Relaxed structures: amorphous SiO2/HfO2 with an oxide layer of 75% Ge and 25% Ho

Each slab has the added oxide between SiO2 below and HfO2 above. Learned potentials melted, quenched and relaxed it. DFT then relaxed only its middle, for up to 12 steps.

A slab (Ge6Hf24Ho2O111Si24), relaxed in r2SCAN:
167
Lattice="10.5 0 0 0 10.5 0 0 0 29" pbc="T T F"
O 9.397 2.346 5.154
O 0.727 4.237 5.187
O 8.346 4.826 5.161
O 1.41 1.772 5.623
Si 9.644 3.925 5.556
O 10.32 10.194 5.644
O 3.377 3.662 5.831
O 6.551 6.678 5.767
Si 10.37 1.303 5.94
Si 1.814 3.294 6.034
O 2.364 9.515 6.149
Si 7.235 5.285 6.277
O 6.019 4.172 6.422
O 4.699 8.564 6.373
Si 0.819 9.331 6.599
O 4.219 6.012 6.692
Si 4.443 4.417 6.815
Si 5.361 7.169 6.759
O 0.429 7.787 6.928
O 9.6 4.135 7.142
Si 3.451 9.07 7.277
O 9.992 1.498 7.521
O 1.483 3.366 7.632
O 7.773 5.666 7.787
O 2.749 7.837 8.114
O 0.869 9.965 8.099
O 4.112 3.984 8.339
Si 0.24 4.218 8.261
Si 1.226 7.245 8.276
O 5.928 7.349 8.287
O 4.053 10.207 8.28
O 0.948 5.666 8.372
Si 10.428 0.563 8.774
O 6.438 0.54 8.889
Si 7.142 6.447 9.022
Si 4.891 0.465 9.395
O 9.032 0.166 9.522
O 9.841 4.085 9.649
O 0.628 7.835 9.648
O 7.768 2.524 9.701
O 0.931 1.259 9.829
O 4.283 1.907 9.803
O 8.094 7.465 9.849
Si 7.644 0.941 9.894
Si 3.743 3.468 9.851
O 7.145 5.119 10.01
Si 8.285 3.943 10.234
O 2.232 3.784 10.278
O 4.942 9.92 10.65
O 4.583 4.276 11.072
Si 0.778 8.303 11.165
Si 1.375 0.805 11.336
O 7.148 0.502 11.412
Si 8.373 7.655 11.447
O 1.534 9.705 11.372
O 9.755 8.45 11.702
O 8.406 3.8 11.827
Si 6.104 9.794 11.758
O 1.739 7.191 11.87
O 7.056 8.475 11.947
O 2.494 1.67 12.04
O 0.023 1.351 12.142
Ho 1.388 3.535 12.226
O 8.425 6.34 12.341
Si 4.542 4.945 12.53
O 5.201 6.454 12.567
Si 8.776 4.884 12.983
O 2.927 5.146 13.065
O 5.179 9.491 13.088
O 10.333 4.698 13.277
Ge 2.14 6.721 13.482
O 5.251 4 13.621
Ge 5.241 7.838 13.63
Ge 10.21 1.044 13.839
O 8.598 1.708 13.85
O 7.709 4.689 14.207
O 3.522 7.664 14.303
O 0.815 7.165 14.447
O 10.488 9.951 14.36
O 0.73 2.298 14.596
Si 6.358 4.05 14.82
O 7.049 10.215 15.016
O 6.112 7.791 15.155
Ge 7.727 1.29 15.279
O 6.554 2.559 15.472
O 8.742 8.186 15.474
Hf 0.215 8.513 15.761
Si 7.301 8.794 15.755
Ge 0.377 3.374 15.942
O 1.605 4.552 15.924
O 5.748 4.959 16.007
O 1.995 10.027 16.063
Hf 3.452 8.647 16.208
O 9.317 4.086 16.312
O 9.01 0.959 16.44
O 4.855 9.995 16.424
O 1.839 7.645 16.811
O 7.289 9.024 17.428
O 0.672 2.304 17.465
O 9.959 7.146 17.518
O 4.308 7.081 17.562
Ge 5.391 5.425 17.668
Ho 1.98 5.675 17.666
Hf 1.794 0.571 17.815
Hf 8.944 5.363 17.786
O 3.591 1.659 17.883
O 3.813 4.629 17.939
O 7.001 6.254 17.909
O 6.916 1.149 18.023
O 0.138 9.721 18.047
Hf 8.682 0.057 18.202
Hf 5.092 0.22 18.185
O 3.171 9.572 18.432
O 0.211 4.91 18.554
O 5.834 3.994 18.881
O 8.663 3.821 19.105
Hf 3.809 3.087 19.29
Hf 7.074 7.808 19.297
Hf 10.391 7.961 19.286
Hf 7.143 2.612 19.412
Hf 0.27 3.063 19.398
Hf 3.798 7.924 19.411
O 5.501 9.179 19.456
O 8.678 9.094 19.618
O 8.941 1.379 19.739
O 2.064 3.889 19.686
O 1.857 7.128 19.664
O 1.589 1.276 19.752
O 8.845 6.613 19.803
O 5.267 1.587 19.89
O 5.354 6.644 19.888
O 0.092 2.6 21.466
O 3.598 2.596 21.464
O 7.098 2.598 21.465
O 3.597 7.848 21.476
O 7.098 7.85 21.477
O 0.09 7.851 21.478
O 0.099 0.072 21.664
O 3.599 0.069 21.661
O 7.1 0.07 21.664
O 0.1 5.325 21.672
O 3.6 5.323 21.667
O 7.101 5.323 21.669
Hf 1.849 1.185 21.947
Hf 5.351 1.184 21.947
Hf 8.849 1.188 21.95
Hf 1.849 6.437 21.961
Hf 5.351 6.436 21.961
Hf 8.849 6.441 21.964
Hf 3.6 3.847 23.05
Hf 0.1 3.849 23.053
Hf 7.101 3.847 23.052
Hf 0.098 9.104 23.06
Hf 3.599 9.103 23.056
Hf 7.099 9.102 23.059
O 1.848 2.555 23.418
O 5.349 2.554 23.419
O 8.848 2.555 23.424
O 1.847 7.808 23.431
O 5.348 7.807 23.433
O 8.847 7.809 23.439
O 1.853 4.995 23.484
O 5.35 4.994 23.483
O 8.851 4.996 23.485
O 5.348 10.25 23.479
O 1.85 10.25 23.478
O 8.85 10.252 23.481

A slab (Ge6Hf24Ho2O111Si24), relaxed in r2SCAN:
167
Lattice="10.5 0 0 0 10.5 0 0 0 29" pbc="T T F"
O 9.19 0.723 5.131
O 6.332 1.3 5.11
O 3.861 0.31 5.273
O 1.359 10.039 5.357
O 3.289 8.157 5.537
O 3.444 5.372 5.689
Si 7.74 1.018 5.884
Si 2.856 9.693 5.919
Si 10.483 0.13 6.002
Si 4.929 1.329 5.964
O 4.402 2.863 6.044
Si 3.821 6.833 6.316
O 5.456 6.79 6.333
Si 3.469 4.04 6.639
O 7.414 4.981 6.603
O 1.947 3.514 6.689
O 8.003 7.577 6.699
O 7.447 10.14 6.666
O 9.841 3.925 6.837
O 0.426 1.409 6.872
O 7.867 2.301 6.871
O 9.927 9.384 6.875
Si 6.879 6.454 7.028
Si 0.567 2.962 7.263
Si 8.284 3.799 7.299
Si 8.409 9.022 7.304
O 5.157 0.792 7.497
O 3.045 9.826 7.55
O 3.082 6.84 7.794
O 3.98 4.497 8.144
O 5.314 8.679 8.317
Si 4.472 10.071 8.323
O 6.716 6.516 8.647
O 0.556 2.949 8.881
O 8.104 3.951 8.89
O 8.279 9.181 8.896
Si 2.702 6.662 9.381
O 1.093 6.864 9.448
Si 6.714 9.143 9.456
Si 7.007 5.057 9.584
Si 4.09 4.067 9.666
O 4.063 0.043 9.827
O 6.815 0.204 9.993
O 5.659 4.248 9.955
O 3.61 2.615 10.076
O 9.422 1.476 10.185
Si 0.441 2.076 10.228
O 3.049 5.22 10.153
O 9.097 7.175 10.151
O 1.598 0.916 10.257
Si 3.171 1.146 10.627
O 3.311 7.584 10.601
Si 0.091 6.95 10.704
O 6.653 8.144 10.708
Si 8.146 0.717 10.854
O 7.429 5.585 11.056
Si 7.836 7.136 11.184
O 0.861 2.986 11.502
O 0.044 5.596 11.574
O 8.796 9.926 11.555
O 0.324 8.2 11.725
O 7.504 1.693 11.949
O 3.423 1.15 12.221
Ge 3.485 6.754 12.185
Ge 1.004 4.45 12.44
Si 9.556 8.87 12.486
O 5.147 6.639 12.598
O 2.575 5.233 12.734
O 8.357 7.679 12.654
O 2.768 7.888 13.369
Si 7.111 1.665 13.511
O 5.567 1.265 13.704
Si 3.979 1.554 13.698
O 10.058 9.56 13.822
O 0.131 3.952 13.871
O 7.441 3.168 13.971
O 3.659 3.053 14.181
O 7.948 0.552 14.324
Ho 6.028 7.273 14.414
O 3.287 0.541 14.782
Si 9.352 0.01 14.961
O 7.401 5.831 15.023
Ge 2.625 7.206 14.974
O 10.315 1.319 15.176
O 4.208 6.321 15.203
Ge 0.057 3.037 15.349
Ge 7.392 4.17 15.374
O 1.72 5.81 15.386
Hf 3.274 4.484 15.547
O 5.184 8.939 15.718
Ge 3.688 9.817 15.909
O 2.312 8.639 15.967
O 1.6 3.312 16.158
O 9.004 3.628 16.177
O 9.071 9.519 16.163
O 5.901 3.848 16.255
O 3.567 4.606 17.541
O 3.587 10.106 17.648
O 0.241 7.459 18.041
O 7.382 7.484 17.953
O 0.349 9.955 18.044
O 7.271 10.139 17.978
O 0.225 2.138 18.096
O 3.716 2.206 18.064
O 3.638 7.467 18.078
Ho 5.562 8.777 18.114
Hf 8.992 8.953 18.093
O 7.243 2.489 18.155
Hf 5.368 3.383 18.186
O 0.24 4.644 18.171
Hf 1.91 8.676 18.332
Hf 9.117 3.368 18.376
Hf 1.911 3.454 18.353
O 5.591 5.076 19.214
O 8.673 4.986 19.449
Hf 7.214 0.886 19.54
Hf 0.202 6.152 19.528
Hf 3.768 6.159 19.523
Hf 0.284 0.76 19.593
Hf 3.741 0.856 19.591
Hf 7.251 6.384 19.604
O 2.132 4.966 19.716
O 8.993 10.239 19.739
O 5.417 10.284 19.702
O 2.111 10.14 19.791
O 1.972 2.219 20.022
O 5.449 2.304 20.011
O 1.932 7.465 20.02
O 5.485 7.483 20.036
O 9.013 7.494 20.035
O 9.033 2.234 20.052
O 0.24 1.091 21.691
O 3.736 1.092 21.693
O 7.239 1.091 21.692
O 0.24 6.342 21.695
O 3.737 6.341 21.696
O 7.236 6.343 21.696
O 0.237 3.613 21.884
O 3.738 3.614 21.888
O 7.238 3.614 21.887
O 0.238 8.863 21.886
O 3.741 8.866 21.885
O 7.237 8.863 21.889
Hf 1.987 2.496 22.177
Hf 5.488 2.496 22.177
Hf 8.988 2.495 22.176
Hf 1.989 7.746 22.179
Hf 5.487 7.744 22.182
Hf 8.988 7.745 22.18
Hf 0.238 5.079 23.274
Hf 3.737 5.08 23.277
Hf 7.238 5.08 23.275
Hf 0.239 10.33 23.273
Hf 3.74 10.33 23.274
Hf 7.239 10.329 23.275
O 1.987 1.119 23.649
O 5.489 1.114 23.644
O 8.988 1.115 23.645
O 8.988 6.366 23.649
O 1.985 3.928 23.703
O 5.489 3.924 23.706
O 8.989 3.926 23.704
O 1.988 6.37 23.652
O 5.485 6.365 23.651
O 1.989 9.18 23.702
O 5.487 9.174 23.711
O 8.989 9.176 23.707

A slab (Ge6Hf24Ho2O111Si24), relaxed in r2SCAN:
167
Lattice="10.5 0 0 0 10.5 0 0 0 29" pbc="T T F"
O 3.067 4.83 5.178
O 4.667 7.1 5.246
O 5.625 4.54 5.298
O 2.52 8.545 5.373
O 5.421 1.825 5.559
O 1.335 2.779 5.588
O 0.708 10.421 5.63
Si 4.436 5.567 5.692
O 0.04 7.7 5.708
O 4.965 9.688 5.691
O 9.241 5.176 5.819
Si 4.02 8.399 5.982
O 3.071 0.876 6.079
O 7.597 3.036 6.057
Si 1.106 8.886 6.091
Si 1.522 1.25 6.193
Si 5.995 3.208 6.163
Si 2.011 4.146 6.22
Si 4.64 0.647 6.324
Si 10.241 6.297 6.486
O 1.077 5.396 6.674
Si 8.636 4.002 6.788
O 4.352 5.691 7.313
O 9.753 3.099 7.529
O 2.792 3.655 7.573
O 3.855 8.33 7.612
O 1.115 1.322 7.738
O 5.402 3.393 7.687
O 1.316 8.785 7.717
O 5.012 0.699 7.909
O 7.817 4.798 7.944
O 9.558 6.74 7.905
Si 4.153 4.334 8.172
Si 10.461 2.067 8.547
Si 2.661 8.774 8.634
Si 8.626 5.834 8.874
O 9.621 0.947 9.401
O 3.164 10.133 9.351
Si 4.613 0.375 9.455
O 0.689 2.99 9.676
O 4.145 4.678 9.728
O 7.545 6.707 9.675
O 2.183 7.796 9.836
O 9.539 5.054 9.92
O 5.838 9.983 10.051
O 4.379 1.593 10.529
O 0.288 9.462 10.807
Si 9.914 0.34 10.918
Si 1.188 8.147 11.096
Si 4.52 5.007 11.226
Si 0.835 2.898 11.285
Si 7.305 6.63 11.262
Si 9.929 5.494 11.432
O 0.282 6.845 11.366
O 5.978 5.704 11.546
Si 5.941 9.274 11.513
O 4.542 8.481 11.569
O 8.556 0.083 11.727
O 0.217 1.486 11.735
O 2.39 2.926 11.65
O 7.078 8.126 11.727
Si 3.817 2.24 11.933
O 0.166 4.196 12.023
O 3.546 6.03 12.028
O 4.702 3.661 12.14
O 8.48 5.891 12.101
O 2.163 8.33 12.372
Si 3.598 7.644 12.564
O 6.22 10.302 12.702
Si 7.742 0.262 13.15
O 3.823 1.31 13.225
O 7.62 1.839 13.513
Ho 5.274 5.4 13.91
O 4.363 7.457 13.967
O 8.362 9.796 14.271
O 1.404 0.079 14.374
O 1.218 7.203 14.554
Ge 2.972 0.664 14.693
O 6.147 3.83 15.018
Ge 7.378 2.564 15.104
O 3.517 4.79 15.14
O 8.976 3.244 15.345
Ge 2.018 5.932 15.379
O 0.755 4.729 15.491
O 3.721 9.75 15.464
Ho 0.81 9.046 15.759
O 5.652 6.171 15.911
O 2.99 1.882 15.956
O 6.747 1.32 16.114
Hf 4.821 8.185 16.066
O 6.59 8.976 16.108
Ge 8.244 9.597 16.093
O 9.643 0.234 16.346
O 2.965 7.007 16.432
Ge 10.012 4.045 16.494
Ge 4.852 4.674 16.524
O 9.317 8.162 16.471
O 0.45 2.919 17.521
O 5.172 3.249 17.534
O 8.977 5.03 17.563
Hf 2.738 1.568 17.875
O 1.092 8.169 17.889
O 1.165 0.343 17.979
O 4.161 5.381 18.012
O 7.918 10.423 18.019
O 4.471 0.576 18.113
Hf 9.703 1.292 18.138
Hf 6.371 1.428 18.126
O 8.106 2.57 18.052
O 1.038 5.649 18.147
O 4.459 8.242 18.071
Hf 9.687 6.951 18.2
Hf 2.73 6.838 18.489
O 7.814 7.543 18.695
O 2.732 3.069 19.162
Hf 8.132 4.049 19.529
Hf 0.965 4.163 19.531
Hf 1.069 9.428 19.547
Hf 4.719 4.128 19.563
Hf 8.1 9.195 19.624
Hf 4.344 9.59 19.559
O 6.221 2.708 19.739
O 9.859 2.921 19.805
O 9.943 8.216 19.795
O 9.763 0.197 19.898
O 2.728 8.262 19.929
O 6.251 10.332 19.947
O 2.742 0.299 19.998
O 6.329 5.272 19.983
O 9.681 5.474 20.002
O 2.772 5.455 20.082
O 1.018 4.259 21.673
O 4.516 4.258 21.674
O 8.015 4.258 21.672
O 1.017 9.509 21.671
O 4.516 9.508 21.672
O 8.017 9.509 21.669
O 1.019 1.536 21.865
O 4.518 1.536 21.866
O 8.017 1.535 21.865
O 1.018 6.786 21.866
O 4.517 6.784 21.869
O 8.018 6.785 21.865
Hf 2.767 0.423 22.156
Hf 6.267 0.422 22.155
Hf 9.768 0.423 22.154
Hf 2.767 5.672 22.158
Hf 6.267 5.671 22.157
Hf 9.768 5.672 22.156
Hf 1.018 3.007 23.255
Hf 4.518 3.007 23.257
Hf 8.018 3.007 23.256
Hf 1.018 8.259 23.256
Hf 4.519 8.258 23.256
Hf 8.018 8.258 23.253
O 2.765 4.302 23.632
O 6.267 4.303 23.631
O 9.767 4.301 23.629
O 2.765 9.553 23.629
O 6.268 9.553 23.628
O 9.766 9.552 23.626
O 2.768 1.86 23.68
O 6.268 1.862 23.68
O 9.767 1.86 23.679
O 2.768 7.111 23.681
O 6.269 7.113 23.679
O 9.768 7.111 23.681

A slab (Ge6Hf24Ho2O111Si24), relaxed in r2SCAN:
167
Lattice="10.5 0 0 0 10.5 0 0 0 29" pbc="T T F"
O 4.816 9.271 5.154
O 5.303 1.534 5.28
O 2.946 6.941 5.377
O 7.318 10.379 5.365
O 1.127 8.597 5.468
O 5.71 4.229 5.581
Si 5.718 0.02 5.728
O 1.994 0.681 5.798
O 0.053 6.23 5.944
O 5.503 6.865 5.862
Si 4.252 7.87 5.87
O 3.381 3.003 6.128
O 7.854 5.862 6.08
Si 1.434 7.113 6.063
O 9.991 10.393 6.071
O 0.699 2.908 6.238
Si 5.011 2.874 6.162
Si 1.025 9.971 6.297
Si 8.499 0.38 6.377
O 8.59 2.023 6.355
Si 6.28 5.552 6.369
Si 2.096 2.129 6.554
Si 9.253 5.872 6.912
Si 9.8 2.844 7.085
O 3.852 8.416 7.337
O 5.594 0.103 7.351
O 9.397 4.352 7.451
O 5.571 2.79 7.707
O 1.685 7.072 7.683
O 1.512 9.627 7.827
O 8.112 10.235 7.821
O 6.005 5.307 7.97
O 2.183 1.842 8.158
O 9.069 6.907 8.176
Si 2.499 8.381 8.218
O 10.091 1.973 8.421
Si 6.66 10.375 8.533
Si 5.738 3.947 8.846
Si 1.077 2.251 9.24
O 4.149 4.06 9.223
O 6.13 8.933 9.182
O 1.452 3.813 9.628
O 6.632 0.997 9.661
Si 9.092 6.903 9.799
O 2.618 8.363 9.816
O 6.553 3.933 10.222
Si 2.915 4.339 10.181
O 8.46 5.545 10.431
O 8.221 8.143 10.382
O 2.912 5.907 10.48
O 0.014 7.027 10.537
Si 6.617 8.209 10.523
O 1.512 1.434 10.583
O 6.147 6.663 10.783
Si 6.997 5.285 11.053
Si 2.797 7.372 11.098
O 9.223 0.336 11.174
O 3.91 0.107 11.35
O 3.296 3.553 11.549
Ho 7.277 0.899 11.604
Si 2.43 0.697 11.701
O 4.1 7.96 11.843
O 6.218 9.301 11.769
O 1.518 9.947 12.129
Si 0.136 7.181 12.177
O 1.735 7.27 12.315
Si 4.598 9.42 12.297
Ge 10.279 10.137 12.305
O 6.851 4.875 12.607
O 9.848 8.497 12.685
O 8.984 3.449 12.934
Si 2.675 3.27 12.992
O 2.642 1.619 13.088
O 1.21 3.869 13.075
O 9.995 6.013 13.058
O 6.728 2.195 13.253
Si 7.448 3.609 13.459
O 10.173 0.742 13.661
Ge 10.211 4.423 13.709
O 4.432 9.808 13.812
O 3.632 3.848 14.147
O 7.444 3.861 15.082
O 3.583 6.674 15.129
Ge 10.079 0.28 15.318
Ho 3.428 0.446 15.35
O 10.069 4.317 15.41
Ge 3.51 4.939 15.491
O 9.797 9.065 15.494
O 5.181 1.446 15.8
O 8.61 1.009 15.886
O 8.389 6.515 15.852
O 1.135 0.532 16.096
Hf 6.905 2.091 16.091
O 2.111 4.613 16.449
O 4.912 4.607 16.416
Ge 3.938 7.613 16.577
O 3.304 9.201 16.625
Hf 8.617 4.799 16.707
Hf 9.023 7.999 16.879
O 5.487 7.304 17.354
O 7.059 3.639 17.574
O 3.033 1.34 17.834
O 0.052 6.997 17.816
O 3.071 6.721 17.933
O 7.641 9.149 17.925
O 7.163 1.2 17.959
O 10.107 4.386 18.108
Hf 5.646 5.243 18.107
Hf 1.403 5.343 18.129
Hf 1.408 0.257 18.184
O 10.077 1.448 18.203
O 7.446 6.087 18.296
O 10.047 9.534 18.328
Ge 8.598 0.21 18.412
O 5.028 3.659 19.252
Hf 6.737 7.815 19.332
O 1.888 9.097 19.332
O 1.822 3.788 19.354
Hf 3.445 2.346 19.505
Hf 6.794 2.449 19.53
Hf 10.329 2.896 19.564
Hf 3.525 7.872 19.633
Hf 0.098 7.964 19.631
O 5.088 8.962 19.637
O 8.487 3.431 19.941
O 5.119 6.364 19.9
O 8.671 7.643 19.918
O 1.547 1.263 19.985
O 1.519 6.482 20.005
O 8.375 0.761 20.069
O 5.083 1.273 20.066
O 3.335 2.308 21.651
O 6.831 2.305 21.652
O 10.335 2.304 21.657
O 3.337 7.558 21.658
O 6.833 7.555 21.661
O 10.332 7.554 21.661
O 10.332 10.279 21.848
O 3.33 5.032 21.853
O 6.831 5.03 21.852
O 10.336 5.027 21.852
O 3.331 10.283 21.856
O 6.834 10.277 21.851
Hf 1.581 0.895 22.137
Hf 5.084 0.892 22.139
Hf 8.582 0.893 22.138
Hf 1.583 6.143 22.145
Hf 5.081 6.145 22.146
Hf 8.585 6.144 22.143
Hf 3.332 3.555 23.238
Hf 6.831 3.557 23.236
Hf 10.333 3.558 23.239
Hf 3.332 8.808 23.242
Hf 6.834 8.806 23.243
Hf 10.333 8.81 23.24
O 1.59 2.262 23.611
O 5.084 2.262 23.61
O 8.576 2.265 23.608
O 1.589 7.515 23.615
O 5.083 7.512 23.62
O 8.584 7.514 23.616
O 1.581 4.702 23.671
O 5.078 4.702 23.666
O 8.584 4.704 23.663
O 1.578 9.955 23.665
O 5.084 9.952 23.664
O 8.584 9.956 23.664

A slab (Ge6Hf24Ho2O111Si24), relaxed in r2SCAN:
167
Lattice="10.5 0 0 0 10.5 0 0 0 29" pbc="T T F"
O 3.835 1.949 5.194
O 5.42 7.312 5.193
O 4.566 9.791 5.277
O 4.214 4.76 5.441
O 7.179 9.641 5.355
O 2.009 0.063 5.628
O 2.869 7.014 5.732
O 0.617 8.298 5.685
O 9.753 10.49 5.686
Si 3.579 0.453 5.837
O 0.619 5.64 5.82
Si 5.799 8.831 5.759
Si 4.319 6.324 5.936
O 7.817 1.751 6.044
Si 3.627 3.347 6.04
Si 8.202 0.136 6.167
O 2.006 3.444 6.218
Si 0.658 9.84 6.182
O 9.778 3.491 6.328
Si 1.352 7.005 6.281
Si 0.667 4.243 6.651
Si 8.435 2.931 7.028
O 3.978 0.544 7.415
O 4.425 3.103 7.436
O 5.976 8.555 7.352
O 4.625 6.351 7.539
O 7.401 4.099 7.551
O 0.725 9.852 7.791
O 8.092 10.269 7.761
O 1.272 7.04 7.914
O 0.771 4.534 8.249
Si 4.677 1.736 8.274
O 8.822 2.155 8.395
Si 5.634 7.336 8.365
O 6.238 1.427 8.598
Si 7.788 0.97 8.809
O 6.863 6.361 8.815
Si 6.861 4.745 8.925
Si 1.172 5.87 9.06
Si 0.809 9.721 9.373
O 4.796 7.949 9.589
O 3.927 1.773 9.725
O 2.284 9.161 9.726
O 2.54 5.751 9.938
O 10.122 8.71 9.871
O 0.423 0.63 10.09
O 6.423 3.953 10.134
O 10.443 6.045 10.084
O 8.219 0.651 10.318
Si 3.649 8.695 10.475
O 4.369 10.027 11.02
Si 9.655 0.866 11.098
Si 3.962 1.104 11.208
O 7.723 8.5 11.175
Si 9.39 8.641 11.301
Si 2.803 6.052 11.543
O 3.23 7.63 11.625
Si 10.37 5.941 11.708
O 9.754 2.267 11.812
O 9.274 4.834 12.076
O 9.615 10.049 12.099
O 2.61 1.212 12.167
O 9.938 7.431 12.189
O 3.94 5.176 12.263
O 1.378 5.745 12.269
O 4.87 1.824 12.364
Ge 7.06 8.789 12.741
Si 9.367 3.413 12.903
Si 3.558 1.784 13.435
O 6.113 9.924 13.459
O 7.976 2.918 13.594
O 7.764 7.569 13.735
Si 4.077 4.598 13.798
O 3.14 3.282 13.913
O 10.477 3.645 13.997
O 5.591 4.124 14.109
O 3.796 0.853 14.703
O 3.576 5.831 14.752
Ge 6.896 3.313 14.92
O 9.686 9.424 15.147
Ge 8.576 8.04 15.222
O 9.684 6.685 15.391
Ho 5.364 10.218 15.542
O 6.721 1.818 15.912
O 7.812 4.511 15.874
O 4.577 8.272 15.902
O 10.49 1.601 15.966
Ho 10.007 3.695 16.001
Ge 4.342 6.601 16.148
O 1.671 8.254 16.114
Ge 0.741 6.826 16.165
O 7.271 8.663 16.16
O 1.238 5.164 16.28
Ge 9.942 0.083 16.41
O 5.424 5.322 16.601
O 3.256 6.658 17.692
O 8.629 10.483 17.651
O 8.562 3.197 17.82
Hf 7.05 5.149 17.782
O 8.43 6.841 17.849
O 0.624 10.262 17.789
O 3.174 3.307 17.941
O 3.162 10.427 17.888
O 5.978 10.368 17.86
O 0.675 3.305 18.045
O 0.646 6.9 18.033
Hf 7.199 1.681 18.11
O 6.023 3.313 18.073
Hf 2.066 8.658 18.133
O 6.001 7.019 18.174
Hf 7.236 8.573 18.224
Hf 2.077 1.631 18.322
Hf 1.971 4.961 18.286
Hf 9.723 3.317 19.496
Hf 4.63 3.377 19.491
Hf 4.599 6.772 19.53
Hf 9.698 6.75 19.482
O 3.529 8.533 19.54
Hf 4.641 10.349 19.459
Hf 9.862 10.342 19.527
O 8.649 5.04 19.593
O 8.739 8.643 19.629
O 8.666 1.519 19.698
O 3.414 5.101 19.733
O 3.459 1.599 19.765
O 0.766 1.5 19.89
O 5.983 1.553 19.882
O 0.698 5.112 19.91
O 5.939 5.103 19.895
O 0.836 8.739 19.87
O 6.027 8.762 19.962
O 4.846 3.369 21.592
O 10.1 3.353 21.593
O 4.849 6.859 21.592
O 10.104 6.856 21.594
O 4.848 10.356 21.585
O 10.097 10.362 21.588
O 2.125 3.363 21.791
O 7.374 3.362 21.787
O 2.127 6.86 21.788
O 7.379 6.857 21.781
O 2.124 10.361 21.78
O 7.371 10.358 21.791
Hf 1.009 1.61 22.074
Hf 6.262 1.611 22.073
Hf 1.012 5.111 22.079
Hf 6.258 5.111 22.077
Hf 1.012 8.611 22.072
Hf 6.261 8.606 22.073
Hf 3.595 3.362 23.178
Hf 8.846 3.358 23.175
Hf 3.597 6.861 23.177
Hf 8.845 6.857 23.175
Hf 3.595 10.36 23.168
Hf 8.848 10.358 23.173
O 4.888 1.612 23.54
O 10.139 1.606 23.547
O 10.138 5.106 23.549
O 4.889 8.611 23.544
O 10.139 8.613 23.541
O 2.448 1.609 23.599
O 7.699 1.611 23.601
O 2.448 5.114 23.608
O 4.889 5.114 23.552
O 7.697 5.111 23.603
O 2.448 8.614 23.598
O 7.699 8.604 23.601
